Relaxed surfaces of Be3TeSe2 (Cc)

Miller indices refer to the conventional cell with roughly a = 6.5 Å, b = 11.3 Å, c = 6.5 Å, beta = 109.3°. A slab's termination, or an adsorbate's site, needn't be the most stable one. Unless it was free, the lattice is the bulk crystal's, which may come from another functional.

A (010) slab (12 Be, 8 Se and 4 Te atoms), relaxed in r2SCAN+rVV10:
24
Lattice="6.5049 0 0 -2.1648 6.14 0 0 0 23.6731" pbc="T T F"
Te -0.008 2.444 6.919
Se 2.198 5.475 7.075
Be 6.251 0.198 7.609
Be 2.023 3.413 7.654
Be 3.265 0.117 8.852
Be -1.044 3.179 9.022
Se -1.006 5.453 8.986
Se 3.325 2.378 9.059
Be 0.132 0.164 10.791
Se 0.064 2.391 10.865
Be 2.235 3.038 10.935
Te 2.226 5.465 10.868
Be -1.017 3.038 12.738
Se 3.317 2.391 12.808
Te -1.026 5.465 12.805
Be 3.385 0.164 12.882
Se 0.072 2.378 14.614
Be 2.209 3.179 14.651
Se 2.247 5.453 14.687
Be 0.013 0.117 14.821
Be 5.275 3.413 16.019
Be 2.999 0.198 16.064
Se -1.055 5.475 16.598
Te 3.244 2.444 16.754

A (101) slab (36 Be, 24 Se and 12 Te atoms), relaxed in r2SCAN+rVV10 with the first 24 atoms held:
72
Lattice="10.6237 0 0 0 11.2735 0 0 0 23.861" pbc="T T F"
Be 7.961 0.93 10.89
Be 2.649 4.707 10.89
Se 9.229 2.773 10.987
Se 3.917 2.863 10.987
Se 3.915 6.572 10.986
Te 9.226 6.599 10.989
Be 2.52 8.342 10.988
Be 7.832 8.569 10.988
Te 3.914 10.311 10.989
Se 9.227 10.338 10.986
Be 2.596 1.065 11.092
Be 7.908 4.571 11.092
Be 5.303 6.567 12.769
Be 10.615 10.343 12.769
Se 1.258 0.936 12.866
Te 6.568 0.962 12.868
Be 10.486 2.705 12.868
Be 5.174 2.932 12.868
Te 1.256 4.675 12.868
Se 6.569 4.701 12.866
Se 6.572 8.41 12.867
Se 1.26 8.5 12.867
Be 10.562 6.702 12.971
Be 5.25 10.208 12.971
Te 3.952 6.597 6.977
Te 9.264 10.313 6.977
Se 9.326 6.569 7.143
Se 4.014 10.341 7.143
Se 3.995 2.774 7.181
Se 9.307 2.863 7.181
Be 3.04 0.916 7.626
Be 8.352 4.72 7.626
Be 8.215 1.061 7.678
Be 2.903 4.576 7.678
Be 8.197 8.33 7.7
Be 2.886 8.58 7.7
Be 0.001 6.568 8.959
Be 5.313 10.343 8.959
Te 1.223 0.947 9.111
Se 6.572 0.938 9.089
Be 5.165 2.714 9.079
Be 10.477 2.923 9.079
Se 1.26 4.698 9.089
Te 6.534 4.69 9.111
Be 5.179 6.691 9.113
Se 1.242 8.427 9.128
Se 6.554 8.483 9.128
Be 10.491 10.22 9.113
Be 2.609 0.938 14.734
Se 3.892 2.797 14.724
Se 9.204 2.84 14.724
Be 7.921 4.699 14.734
Se 9.186 6.578 14.75
Se 3.874 10.332 14.75
Te 3.916 6.579 14.762
Be 7.818 8.369 14.775
Be 2.506 8.541 14.775
Te 9.228 10.331 14.762
Be 7.872 1.045 14.917
Be 2.56 4.592 14.917
Be 0.263 6.571 16.113
Be 5.574 10.339 16.113
Be 5.526 2.718 16.16
Be 0.214 2.919 16.16
Be 5.676 6.684 16.298
Be 0.364 10.226 16.298
Se 6.545 0.91 16.703
Se 1.233 4.727 16.703
Se 1.339 8.371 16.672
Se 6.651 8.54 16.672
Te 1.409 0.987 16.887
Te 6.721 4.65 16.887

A (33-1) slab (36 Be, 24 Se and 12 Te atoms), relaxed in r2SCAN+rVV10 with the first 24 atoms held:
72
Lattice="6.5092 0 0 -0.0108 18.4045 0 0 0 23.8622" pbc="T T F"
Be 6.221 3.062 10.893
Be 1.868 6.001 10.889
Se 4.119 2.258 10.996
Se 6.25 5.324 10.977
Te 1.93 8.391 10.984
Be 4.254 9.068 11.014
Te 4.137 11.459 11.007
Be 6.412 12.264 11.006
Se 6.323 14.526 11.022
Se 1.946 17.595 11
Be 4.062 0.001 11.085
Be 1.899 15.338 11.094
Be 5.128 15.334 12.772
Be 0.775 18.272 12.768
Te 0.848 2.258 12.864
Be 3.172 2.935 12.894
Te 3.056 5.326 12.886
Be 5.33 6.131 12.886
Se 5.241 8.393 12.901
Se 0.865 11.462 12.879
Se 3.026 14.529 12.875
Se 5.158 17.595 12.856
Be 0.818 9.205 12.974
Be 2.97 12.272 12.964
Te 3.999 2.329 6.981
Te 6.283 5.427 7.021
Se 1.763 17.643 7.143
Se 1.985 8.477 7.202
Se 4.126 11.427 7.156
Se 6.21 14.492 7.154
Be 3.693 0.073 7.566
Be 1.527 15.545 7.609
Be 6.107 3.165 7.656
Be 1.808 6.394 7.728
Be 5.986 12.408 7.723
Be 3.866 9.372 7.768
Be 2.992 12.106 8.944
Be 0.832 9.198 8.977
Be 0.971 0.001 9.09
Se 0.899 2.273 9.141
Be 3.014 3.056 9.123
Se 3.072 5.32 9.131
Be 5.196 6.115 9.126
Se 5.243 8.372 9.128
Se 0.855 11.445 9.099
Te 3.02 14.499 9.091
Be 5.339 15.173 9.084
Te 5.206 17.58 9.119
Be 4.07 9.148 14.746
Se 4.118 11.425 14.719
Be 6.259 12.116 14.746
Te 6.303 14.52 14.744
Be 4.251 0.006 14.798
Se 4.168 2.252 14.778
Se 6.29 5.33 14.764
Se 1.941 8.377 14.752
Be 2.106 15.205 14.822
Te 1.973 17.598 14.777
Be 6.257 3.078 14.889
Be 1.896 6.106 14.896
Be 2.698 3.196 16.107
Be 4.833 6.16 16.146
Be 0.663 9.284 16.231
Be 2.914 12.478 16.186
Be 0.496 0.26 16.262
Be 4.885 15.62 16.258
Se 0.796 2.351 16.717
Se 2.946 5.27 16.678
Se 3.069 14.562 16.722
Se 5.117 17.722 16.73
Te 5.076 8.395 16.862
Te 0.857 11.525 16.881
